Relaxed crystal structures

PtTiF7 (I4/mmm), relaxed in r2SCAN+rVV10:
{"group": "I4/mmm", "cell": {"a": 5.582, "c": 15.47}, "sites": [["Pt", "4e", 0, 0, 0.2454], ["Ti", "4c", 0, 0.5, 0], ["F", "4e", 0, 0, 0.1175], ["F", "8f", 0.25, 0.25, 0.25], ["F", "8g", 0, 0.5, 0.1148], ["F", "8h", 0.2597, 0.2597, 0]]}

PtTiF7 (P-1), relaxed in r2SCAN+rVV10:
{"group": "P-1", "cell": {"a": 4.578, "b": 9.357, "c": 5.504, "alpha": 90.14, "beta": 87.2, "gamma": 91.29}, "sites": [["Pt", "1a", 0, 0, 0], ["Pt", "1c", 0, 0.5, 0], ["Ti", "2i", 0.4782, 0.2477, 0.2949], ["F", "2i", 0.2719, 0.1668, 0.0134], ["F", "2i", 0.7439, 0.3303, 0.0139], ["F", "2i", 0.7198, 0.0848, 0.2427], ["F", "2i", 0.2371, 0.414, 0.2446], ["F", "2i", 0.2295, 0.1557, 0.4899], ["F", "2i", 0.718, 0.3223, 0.4976], ["F", "2i", 0.7478, 0.5815, 0.25]]}

PtTiF7 (Ccce), relaxed in r2SCAN+rVV10:
{"group": "Ccce", "origin": 1, "cell": {"a": 9.374, "b": 12.237, "c": 9.373}, "sites": [["Pt", "8f", 0, 0.105, 0], ["Ti", "8c", 0.25, 0, 0.25], ["F", "8f", 0, 0.2683, 0], ["F", "16i", 0.1808, 0.1047, 0.1067], ["F", "16i", 0.1066, -0.1047, 0.1809], ["F", "16i", 0.3733, -0.0533, 0.1267]]}

PtTiF7 (P-1), relaxed in r2SCAN+rVV10:
{"group": "P-1", "cell": {"a": 7.21, "b": 7.218, "c": 5.438, "alpha": 113.55, "beta": 67.98, "gamma": 99.66}, "sites": [["Pt", "1a", 0, 0, 0], ["Pt", "1e", 0.5, 0.5, 0], ["Ti", "1d", 0.5, 0, 0], ["Ti", "1c", 0, 0.5, 0], ["F", "2i", 0.2166, 0.0412, 0.1588], ["F", "2i", 0.9644, 0.2958, 0.1581], ["F", "2i", 0.7097, 0.5481, 0.1653], ["F", "2i", 0.4573, 0.7906, 0.1633], ["F", "2i", 0.2995, 0.4568, 0.3246], ["F", "2i", 0.532, 0.1774, 0.3212], ["F", "2i", 1.03, 0.6947, 0.3118]]}

PtTiF7 (C2/c), relaxed in r2SCAN+rVV10:
{"group": "C2/c", "cell": {"a": 9.129, "b": 5.535, "c": 19.267, "beta": 86.62}, "sites": [["Pt", "4a", 0, 0, 0], ["Pt", "4e", 0, 0.459, 0.25], ["Ti", "8f", 0.2574, 0.1806, 0.1235], ["F", "8f", 0.1274, 0.2251, 0.0491], ["F", "8f", 0.3796, 0.2061, 0.2016], ["F", "8f", 0.1418, 0.4583, 0.1703], ["F", "8f", 0.36, 0.4652, 0.0818], ["F", "8f", 0.1361, -0.0308, 0.162], ["F", "8f", 0.3775, -0.0095, 0.0752], ["F", "8f", 0.3865, 0.7281, 0.2059]]}

PtTiF7 (P2/c), relaxed in r2SCAN+rVV10:
{"group": "P2/c", "cell": {"a": 4.616, "b": 5.525, "c": 18.848, "beta": 91.15}, "sites": [["Pt", "2a", 0, 0, 0], ["Pt", "2e", 0, 0.0074, 0.25], ["Ti", "4g", 0.5031, 0.295, 0.1227], ["F", "4g", 0.2921, 0.0192, 0.0781], ["F", "4g", 0.743, 0.0111, 0.1662], ["F", "4g", 0.7638, 0.2518, 0.0458], ["F", "4g", 0.2555, 0.2548, 0.2024], ["F", "4g", 0.2821, 0.4986, 0.0764], ["F", "4g", 0.7401, 0.4924, 0.1666], ["F", "4g", 0.233, 0.7754, 0.2063]]}

PtF3 (P-1), relaxed in r2SCAN+rVV10:
{"group": "P-1", "cell": {"a": 4.641, "b": 9.422, "c": 5.217, "alpha": 90.85, "beta": 72.38, "gamma": 88.88}, "sites": [["Pt", "1a", 0, 0, 0], ["Pt", "1c", 0, 0.5, 0], ["Pt", "2i", 0.4123, 0.2517, 0.272], ["F", "2i", 0.2784, 0.1605, -0.0227], ["F", "2i", 0.7643, 0.3293, -0.0155], ["F", "2i", 0.6564, 0.0816, 0.2946], ["F", "2i", 0.1601, 0.4241, 0.2832], ["F", "2i", 0.0843, 0.1664, 0.528], ["F", "2i", 0.5459, 0.3438, 0.5389]]}

PtTiF7 (P-1), relaxed in r2SCAN+rVV10:
{"group": "P-1", "cell": {"a": 4.579, "b": 9.399, "c": 23.32, "alpha": 84.23, "beta": 85.94, "gamma": 89.62}, "sites": [["Pt", "2i", 0.1346, 0.9687, 0.1092], ["Pt", "2i", 0.1407, 0.47, 0.1081], ["Pt", "2i", 0.6205, 0.2055, 0.1664], ["Pt", "2i", 0.6578, 0.7351, 0.0504], ["Ti", "2i", 0.06, 0.915, 0.3344], ["Ti", "2i", 0.0578, 0.4171, 0.3343], ["Ti", "2i", 0.5304, 0.1461, 0.4146], ["Ti", "2i", 0.5299, 0.6459, 0.4155], ["F", "2i", 0.3921, 0.1378, 0.1037], ["F", "2i", 0.8996, 0.2992, 0.1035], ["F", "2i", 0.85, 0.0271, 0.1701], ["F", "2i", 0.3894, 0.383, 0.1681], ["F", "2i", 0.3504, 0.1065, 0.2206], ["F", "2i", 0.8481, 0.2817, 0.2202], ["F", "2i", 0.8788, 0.7978, 0.1149], ["F", "2i", 0.3812, 0.6414, 0.1134], ["F", "2i", 0.418, 0.9101, 0.0475], ["F", "2i", 0.8972, 0.5603, 0.0474], ["F", "2i", 0.9218, 0.836, 0.9947], ["F", "2i", 0.4443, 0.6644, 0.9926], ["F", "2i", 0.2879, 0.8325, 0.2848], ["F", "2i", 0.3058, 0.3426, 0.2861], ["F", "2i", 0.8458, 0.0139, 0.2865], ["F", "2i", 0.8644, 0.5243, 0.2848], ["F", "2i", 0.3168, 0.0619, 0.3494], ["F", "2i", 0.3167, 0.5631, 0.3506], ["F", "2i", 0.7891, 0.761, 0.3507], ["F", "2i", 0.7906, 0.2627, 0.3494], ["F", "2i", 0.7998, 0.9986, 0.3996], ["F", "2i", 0.7985, 0.4981, 0.3998], ["F", "2i", 0.2718, 0.3011, 0.3994], ["F", "2i", 0.2723, 0.8015, 0.3998], ["F", "2i", 0.7379, 0.2223, 0.4632], ["F", "2i", 0.7376, 0.722, 0.4641], ["F", "2i", 0.2887, 0.0458, 0.4632], ["F", "2i", 0.2869, 0.546, 0.4641]]}

PtTiF7 (P1), relaxed in r2SCAN+rVV10:
{"group": "P1", "cell": {"a": 4.576, "b": 18.773, "c": 5.588, "alpha": 89.66, "beta": 89.13, "gamma": 89.1}, "sites": [["Pt", "1a", 0, 0, 0], ["Pt", "1a", 0.4965, 0.1243, 0.2566], ["Pt", "1a", 0.0196, 0.2497, 0.0088], ["Pt", "1a", 0.5387, 0.374, 0.7592], ["Ti", "1a", 0.0433, 0.5023, 0.0517], ["Ti", "1a", 0.5383, 0.626, 0.7148], ["Ti", "1a", 0.0261, 0.7509, 0.0449], ["Ti", "1a", 0.5281, 0.8756, 0.7126], ["F", "1a", 0.2646, 0.0826, 0.9891], ["F", "1a", 0.7246, 0.9199, -0.007], ["F", "1a", 0.753, 0.0394, 0.2611], ["F", "1a", 0.2357, 0.2086, 0.2806], ["F", "1a", 0.2623, 0.0764, 0.4853], ["F", "1a", 0.7216, 0.1666, 0.4962], ["F", "1a", 0.3064, 0.3278, 0.0259], ["F", "1a", 0.7386, 0.1706, 0.9955], ["F", "1a", 0.7999, 0.2903, 0.7363], ["F", "1a", 0.2734, 0.4568, 0.7698], ["F", "1a", 0.3052, 0.3275, 0.5378], ["F", "1a", 0.7643, 0.4179, 0.5165], ["F", "1a", 0.2955, 0.5791, 0.9878], ["F", "1a", 0.7938, 0.422, 0.0021], ["F", "1a", 0.811, 0.5455, 0.2542], ["F", "1a", 0.2748, 0.4573, 0.2445], ["F", "1a", 0.7975, 0.5488, 0.7839], ["F", "1a", 0.2752, 0.7032, 0.7762], ["F", "1a", 0.3133, 0.5829, 0.5166], ["F", "1a", 0.7658, 0.6699, 0.5131], ["F", "1a", 0.2751, 0.8289, 0.9779], ["F", "1a", 0.7732, 0.6743, 0.9831], ["F", "1a", 0.7943, 0.7947, 0.2462], ["F", "1a", 0.2568, 0.7076, 0.2446], ["F", "1a", 0.7856, 0.7979, 0.7726], ["F", "1a", 0.2573, 0.9542, 0.7559], ["F", "1a", 0.303, 0.8349, 0.5055], ["F", "1a", 0.7593, 0.9217, 0.5186]]}

PtTiF7 (P1), relaxed in r2SCAN+rVV10:
{"group": "P1", "cell": {"a": 5.303, "b": 5.551, "c": 18.842, "alpha": 95.57, "beta": 93.89, "gamma": 58.96}, "sites": [["Pt", "1a", 0, 0, 0], ["Pt", "1a", 0.5671, -0.0754, 0.1222], ["Pt", "1a", -0.0125, 0.4063, 0.2427], ["Pt", "1a", 0.4148, -0.0865, 0.3606], ["Ti", "1a", -0.0932, -0.01, 0.4885], ["Ti", "1a", 0.4181, 0.5241, 0.6155], ["Ti", "1a", -0.0697, 0.5576, 0.743], ["Ti", "1a", 0.4259, 0.0813, 0.8727], ["F", "1a", 0.7728, 0.1116, 0.0889], ["F", "1a", 0.2357, 0.9009, 0.9131], ["F", "1a", 0.8705, 0.7584, 0.1977], ["F", "1a", 0.268, 0.1159, 0.048], ["F", "1a", 0.3625, 0.7613, 0.155], ["F", "1a", 0.7831, 0.6017, 0.0591], ["F", "1a", 0.6367, 0.5405, 0.303], ["F", "1a", 0.3479, 0.2723, 0.188], ["F", "1a", 0.6996, 0.7943, 0.441], ["F", "1a", 0.1242, 0.0388, 0.2823], ["F", "1a", 0.1859, 0.2726, 0.4086], ["F", "1a", 0.6353, 0.0303, 0.3153], ["F", "1a", 0.6411, 0.1305, 0.5663], ["F", "1a", 0.1747, 0.7934, 0.4094], ["F", "1a", 0.1469, 0.0847, 0.5321], ["F", "1a", 0.6812, 0.2878, 0.4426], ["F", "1a", 0.7016, 0.39, 0.6934], ["F", "1a", 0.1369, 0.6239, 0.5382], ["F", "1a", 0.2026, 0.8523, 0.661], ["F", "1a", 0.6464, 0.5983, 0.5711], ["F", "1a", 0.6599, 0.6965, 0.8193], ["F", "1a", 0.1987, 0.3831, 0.6646], ["F", "1a", 0.1644, 0.6556, 0.7889], ["F", "1a", 0.7058, 0.8653, 0.6995], ["F", "1a", 0.7147, 0.9134, 0.9486], ["F", "1a", 0.1575, 0.193, 0.7925], ["F", "1a", 0.2032, 0.392, 0.9247], ["F", "1a", 0.6571, 0.1777, 0.8375]]}

PtTiF7 (P1), relaxed in r2SCAN+rVV10:
{"group": "P1", "cell": {"a": 5.303, "b": 5.543, "c": 37.398, "alpha": 96.8, "beta": 94.19, "gamma": 59.3}, "sites": [["Pt", "1a", 0, 0, 0], ["Pt", "1a", 0.5749, 0.908, 0.0606], ["Pt", "1a", 0.9895, 0.3778, 0.1193], ["Pt", "1a", 0.4031, 0.8497, 0.1778], ["Pt", "1a", 0.9791, 0.7571, 0.2389], ["Pt", "1a", 0.5515, 0.6754, 0.3009], ["Pt", "1a", 0.9694, 0.1651, 0.3615], ["Pt", "1a", 0.3946, 0.6813, 0.4209], ["Ti", "1a", 0.8835, 0.7686, 0.4854], ["Ti", "1a", 0.3917, 0.3143, 0.5493], ["Ti", "1a", 0.9005, 0.3604, 0.6137], ["Ti", "1a", 0.4085, 0.9079, 0.6775], ["Ti", "1a", 0.9163, 0.9554, 0.742], ["Ti", "1a", 0.4237, 0.5018, 0.8058], ["Ti", "1a", 0.9312, 0.5487, 0.8702], ["Ti", "1a", 0.4239, 0.0828, 0.9355], ["F", "1a", 0.7797, 0.1001, 0.0453], ["F", "1a", 0.8858, 0.725, 0.097], ["F", "1a", 0.2676, 0.1159, 0.0254], ["F", "1a", 0.3672, 0.7439, 0.0757], ["F", "1a", 0.772, 0.5955, 0.0258], ["F", "1a", 0.6051, 0.5153, 0.1413], ["F", "1a", 0.3748, 0.2394, 0.0975], ["F", "1a", 0.0947, 0.0291, 0.1412], ["F", "1a", 0.7068, 0.6461, 0.2137], ["F", "1a", 0.6134, 0.0105, 0.1626], ["F", "1a", 0.2033, 0.167, 0.2118], ["F", "1a", 0.193, 0.6621, 0.1931], ["F", "1a", 0.7637, 0.8576, 0.2848], ["F", "1a", 0.8543, 0.5125, 0.3386], ["F", "1a", 0.2546, 0.8648, 0.2638], ["F", "1a", 0.3448, 0.5148, 0.3172], ["F", "1a", 0.7654, 0.3492, 0.2688], ["F", "1a", 0.6159, 0.3043, 0.3916], ["F", "1a", 0.3325, 0.0273, 0.3344], ["F", "1a", 0.678, 0.5679, 0.4613], ["F", "1a", 0.1047, 0.8014, 0.3815], ["F", "1a", 0.1672, 0.0433, 0.4452], ["F", "1a", 0.6162, 0.7944, 0.3979], ["F", "1a", 0.615, 0.9165, 0.5245], ["F", "1a", 0.1536, 0.5649, 0.4456], ["F", "1a", 0.1218, 0.8682, 0.5075], ["F", "1a", 0.6618, 0.0607, 0.462], ["F", "1a", 0.6725, 0.1882, 0.5887], ["F", "1a", 0.1115, 0.4071, 0.5105], ["F", "1a", 0.1768, 0.646, 0.5722], ["F", "1a", 0.6205, 0.3842, 0.5266], ["F", "1a", 0.6292, 0.512, 0.6528], ["F", "1a", 0.1716, 0.1773, 0.5743], ["F", "1a", 0.1313, 0.4682, 0.6364], ["F", "1a", 0.6787, 0.6584, 0.5908], ["F", "1a", 0.6883, 0.7828, 0.7169], ["F", "1a", 0.1277, 0.0009, 0.6384], ["F", "1a", 0.1909, 0.2395, 0.7004], ["F", "1a", 0.6337, -0.0177, 0.6549], ["F", "1a", 0.6446, 0.1062, 0.7811], ["F", "1a", 0.1866, 0.7723, 0.7026], ["F", "1a", 0.1466, 0.0633, 0.7647], ["F", "1a", 0.6932, 0.2536, 0.7192], ["F", "1a", 0.7046, 0.3751, 0.845], ["F", "1a", 0.1427, 0.5961, 0.7667], ["F", "1a", 0.2078, 0.8328, 0.8289], ["F", "1a", 0.6486, 0.5774, 0.7833], ["F", "1a", 0.6572, 0.6942, 0.9084], ["F", "1a", 0.2014, 0.3663, 0.8308], ["F", "1a", 0.163, 0.6518, 0.8935], ["F", "1a", 0.7101, 0.8509, 0.8481], ["F", "1a", 0.7124, 0.9167, 0.9734], ["F", "1a", 0.1556, 0.1895, 0.8954], ["F", "1a", 0.2056, 0.3951, 0.9624], ["F", "1a", 0.6548, 0.1775, 0.9177], ["F", "1a", 0.2306, 0.9072, 0.9559]]}

PtTiF7 (C2), relaxed in r2SCAN+rVV10:
{"group": "C2", "cell": {"a": 26.076, "b": 5.608, "c": 6.589, "beta": 88.01}, "sites": [["Pt", "4c", 0.1877, 0.5, 0.2502], ["Pt", "4c", 0.19, 0.2552, 0.749], ["Ti", "4c", 0.0648, 0.9667, 0.749], ["Ti", "4c", 0.0613, 0.2935, 0.2498], ["F", "4c", 0.0687, 0.0294, 0.0331], ["F", "4c", 0.0589, 0.0278, 0.4638], ["F", "4c", 0.1149, 0.767, 0.7227], ["F", "4c", 0.0133, 0.7695, 0.7722], ["F", "4c", 0.9904, 0.2355, 0.2309], ["F", "4c", 0.1341, 0.2479, 0.2736], ["F", "4c", 0.0691, 0.4981, 0.0518], ["F", "4c", 0.0566, 0.4989, 0.4479], ["F", "4c", 0.1938, 0.5209, 0.5467], ["F", "4c", 0.1804, 0.517, 0.9538], ["F", "4c", 0.115, 0.2453, 0.7247], ["F", "4c", 0.2643, 0.2729, 0.7756], ["F", "4c", 0.1995, 0.0236, 0.5421], ["F", "4c", 0.1874, 0.02, 0.955]]}

TiF4 (Fdd2), relaxed in r2SCAN+rVV10:
{"group": "Fdd2", "cell": {"a": 9.047, "b": 9.517, "c": 5.636}, "sites": [["Ti", "8a", 0, 0, 0.972], ["F", "16b", 0.8618, 0.1538, -0.0138], ["F", "16b", 0.1138, 0.0884, 0.7713]]}

PtTiF7 (C2/c), relaxed in r2SCAN+rVV10:
{"group": "C2/c", "cell": {"a": 19.894, "b": 4.862, "c": 10.106, "beta": 106.67}, "sites": [["Pt", "8f", 0.2387, 0.1668, 0.3769], ["Ti", "8f", 0.0957, 0.3534, 0.9022], ["F", "8f", 0.0309, 0.4065, 0.4009], ["F", "8f", 0.0685, 0.2105, 0.7367], ["F", "8f", 0.0796, 0.0937, 0.0071], ["F", "8f", 0.146, 0.3327, 0.3247], ["F", "8f", 0.1672, 0.4907, 0.5796], ["F", "8f", 0.1941, 0.1684, 0.9132], ["F", "8f", 0.2179, -0.0005, 0.6714]]}

Pt2F7 (C2/c), relaxed in r2SCAN+rVV10:
{"group": "C2/c", "cell": {"a": 19.578, "b": 5.076, "c": 10.174, "beta": 108.68}, "sites": [["Pt", "8f", 0.2386, 0.1762, 0.3732], ["Pt", "8f", 0.1082, 0.3624, 0.8986], ["F", "8f", 0.0316, 0.4224, 0.4007], ["F", "8f", 0.065, 0.2061, 0.7253], ["F", "8f", 0.0808, 0.0768, -0.0138], ["F", "8f", 0.14, 0.3156, 0.3099], ["F", "8f", 0.1638, 0.4706, 0.5873], ["F", "8f", 0.2002, 0.1671, 0.9037], ["F", "8f", 0.2193, -0.0074, 0.6679]]}

PtSnF7 (C2), relaxed in r2SCAN+rVV10:
{"group": "C2", "cell": {"a": 26.588, "b": 5.477, "c": 6.685, "beta": 87.78}, "sites": [["Pt", "4c", 0.1897, 0.5, 0.2528], ["Pt", "4c", 0.1893, 0.2554, 0.7512], ["Sn", "4c", 0.0654, 0.9535, 0.7521], ["Sn", "4c", 0.0611, 0.3067, 0.2507], ["F", "4c", 0.0718, 0.028, 0.0495], ["F", "4c", 0.0552, 0.0278, 0.4549], ["F", "4c", 0.121, 0.7488, 0.7049], ["F", "4c", 0.0075, 0.7557, 0.7873], ["F", "4c", 0.9869, 0.2383, 0.2151], ["F", "4c", 0.1356, 0.2509, 0.2902], ["F", "4c", 0.0744, 0.5255, 0.0355], ["F", "4c", 0.0542, 0.5219, 0.4713], ["F", "4c", 0.1981, 0.5189, 0.5448], ["F", "4c", 0.1803, 0.5169, 0.9608], ["F", "4c", 0.1149, 0.2432, 0.7199], ["F", "4c", 0.2617, 0.2731, 0.7855], ["F", "4c", 0.2, 0.0233, 0.5442], ["F", "4c", 0.1831, 0.0213, 0.9591]]}

PtSnF7 (C2/c), relaxed in r2SCAN+rVV10:
{"group": "C2/c", "cell": {"a": 17.689, "b": 5.015, "c": 10.191, "beta": 106.99}, "sites": [["Pt", "8f", 0.2379, 0.1666, 0.3769], ["Sn", "8f", 0.0735, 0.3376, 0.9007], ["F", "8f", 0.0061, 0.3652, 0.396], ["F", "8f", 0.0578, 0.2161, 0.7118], ["F", "8f", 0.0788, 0.0332, 0.0088], ["F", "8f", 0.1349, 0.3403, 0.325], ["F", "8f", 0.1571, 0.5006, 0.5794], ["F", "8f", 0.1906, 0.1695, 0.9088], ["F", "8f", 0.2175, 0.0034, 0.6735]]}

PtTiF7 (Ama2), relaxed in HSE06+D3:
{"group": "Ama2", "cell": {"a": 6.626, "b": 26.276, "c": 5.725}, "sites": [["Pt", "4b", 0.25, 0.1877, 0], ["Pt", "4b", 0.25, 0.3093, 0.2564], ["Ti", "4b", 0.25, 0.0612, 0.7943], ["Ti", "4b", 0.25, 0.4347, 0.974], ["F", "4b", 0.25, 0.1337, 0.756], ["F", "4b", 0.25, 0.2356, 0.269], ["F", "4b", 0.25, 0.3835, 0.2445], ["F", "4b", 0.25, 0.3858, 0.7768], ["F", "4b", 0.25, 0.4853, 0.781], ["F", "4b", 0.25, 0.4911, 0.2326], ["F", "8c", 0.033, 0.0645, 0.5364], ["F", "8c", 0.0467, 0.3059, 0.0291], ["F", "8c", 0.0472, 0.3123, 0.513], ["F", "8c", 0.0547, 0.0618, 0.9946]]}

PtTiF7 (C2/c), relaxed in HSE06+D3:
{"group": "C2/c", "cell": {"a": 20.297, "b": 4.927, "c": 10.131, "beta": 106.34}, "sites": [["Pt", "8f", 0.2387, 0.1681, 0.3775], ["Ti", "8f", 0.099, 0.355, 0.9057], ["F", "8f", 0.0369, 0.4068, 0.4061], ["F", "8f", 0.071, 0.2175, 0.7418], ["F", "8f", 0.0821, 0.1037, 0.0103], ["F", "8f", 0.1496, 0.3401, 0.3267], ["F", "8f", 0.1707, 0.4934, 0.579], ["F", "8f", 0.1946, 0.1566, 0.9159], ["F", "8f", 0.2196, 0.0066, 0.6749]]}
